Relaxed structures: P63/mmc Ru(10-10) on Fm-3m HoS(100)

4 cells of Ru(10-10) on 3 of HoS(100), with [1-210] along [001]; the film is strained by +1.1% and −4.1% in the plane and +1.1% along its normal. The learned potential PET-MAD placed the film on the substrate, for up to three pairs of terminations. DFT then relaxed up to 6 Å on each side of the interface, with the rest of the substrate held and the rest of the film rigid, and the same atoms of each slab alone.

The interface (Ho15Ru40S15), relaxed in r2SCAN+rVV10:
70
Lattice="3.8588 3.8588 0 -7.7177 3.8588 0 0 0 38.4" pbc="T T F"
S -1.93 1.932 7.305
S 1.929 1.932 7.305
S -1.93 5.791 7.305
Ho 0 0.002 7.62
Ho -3.859 3.86 7.62
Ho 0 3.86 7.62
Ho -1.929 1.929 10.182
Ho 1.929 1.929 10.182
Ho -1.929 5.788 10.182
S -0.001 0.001 10.254
S -3.86 3.86 10.254
S -0.001 3.86 10.254
Ho 0 0 12.971
S -1.929 1.929 12.971
S 1.929 1.929 12.971
Ho -3.859 3.859 12.971
Ho 0 3.859 12.971
S -1.929 5.788 12.971
S -0.002 3.846 15.741
S 3.847 3.855 15.741
Ho -1.923 5.793 15.684
Ho -1.944 1.933 15.757
S -3.849 3.868 15.769
Ho -5.783 5.772 15.758
S -1.88 5.839 18.281
S -1.911 1.971 18.502
S -5.747 5.805 18.503
Ho 0.047 0.066 18.61
Ho 0.068 3.906 18.614
Ho -3.778 3.94 18.959
Ru -2.806 1.94 20.881
Ru -5.78 4.917 20.888
Ru -0.972 3.946 21.081
Ru -3.776 6.754 21.082
Ru -0.443 1.52 21.762
Ru 1.514 3.425 21.774
Ru -3.341 4.38 21.802
Ru -1.33 6.389 21.753
Ru -6.695 3.933 23.301
Ru 0.07 4.886 23.31
Ru -1.901 2.941 23.366
Ru -4.784 5.822 23.363
Ru 0.522 2.475 24.076
Ru -4.316 3.407 24.099
Ru 2.471 4.385 24.075
Ru -2.353 5.369 24.083
Ru -2.844 1.979 25.674
Ru -0.918 3.912 25.683
Ru -5.744 4.88 25.674
Ru -3.81 6.806 25.682
Ru -0.435 1.501 26.468
Ru 1.495 3.43 26.468
Ru -3.329 4.395 26.468
Ru -1.399 6.324 26.468
Ru -1.881 2.947 28.05
Ru -6.705 3.912 28.05
Ru 0.048 4.877 28.05
Ru -4.776 5.841 28.05
Ru 0.531 2.464 28.831
Ru -4.293 3.429 28.831
Ru 2.46 4.393 28.831
Ru -2.363 5.358 28.831
Ru -2.844 1.982 30.373
Ru -0.915 3.911 30.373
Ru -5.738 4.876 30.373
Ru -3.809 6.805 30.373
Ru -0.433 1.502 31.076
Ru 1.497 3.431 31.076
Ru -3.327 4.396 31.076
Ru -1.397 6.325 31.076

The strained slab of P63/mmc Ru(10-10) alone (Ru40), relaxed in r2SCAN+rVV10:
40
Lattice="3.8588 3.8588 0 -7.7177 3.8588 0 0 0 23.04" pbc="T T F"
Ru -2.839 1.99 6.454
Ru -0.909 3.92 6.453
Ru -5.733 4.884 6.453
Ru -3.803 6.814 6.453
Ru -0.427 1.507 7.218
Ru 1.503 3.437 7.218
Ru -3.321 4.402 7.218
Ru -1.391 6.331 7.218
Ru -1.874 2.954 8.76
Ru -6.697 3.919 8.76
Ru 0.056 4.884 8.76
Ru -4.768 5.849 8.76
Ru 0.538 2.472 9.538
Ru -4.286 3.437 9.538
Ru 2.467 4.402 9.538
Ru -2.356 5.366 9.538
Ru -2.838 1.99 11.123
Ru -0.909 3.919 11.123
Ru -5.733 4.884 11.123
Ru -3.803 6.813 11.123
Ru -0.427 1.508 11.909
Ru 1.503 3.437 11.909
Ru -3.321 4.402 11.909
Ru -1.391 6.331 11.909
Ru -1.874 2.954 13.491
Ru -6.697 3.919 13.491
Ru 0.056 4.884 13.491
Ru -4.768 5.848 13.491
Ru 0.539 2.471 14.272
Ru -4.285 3.436 14.272
Ru 2.468 4.4 14.272
Ru -2.356 5.365 14.272
Ru -2.836 1.989 15.814
Ru -0.907 3.918 15.814
Ru -5.731 4.883 15.814
Ru -3.801 6.812 15.814
Ru -0.425 1.509 16.516
Ru 1.505 3.438 16.516
Ru -3.319 4.403 16.516
Ru -1.39 6.332 16.516
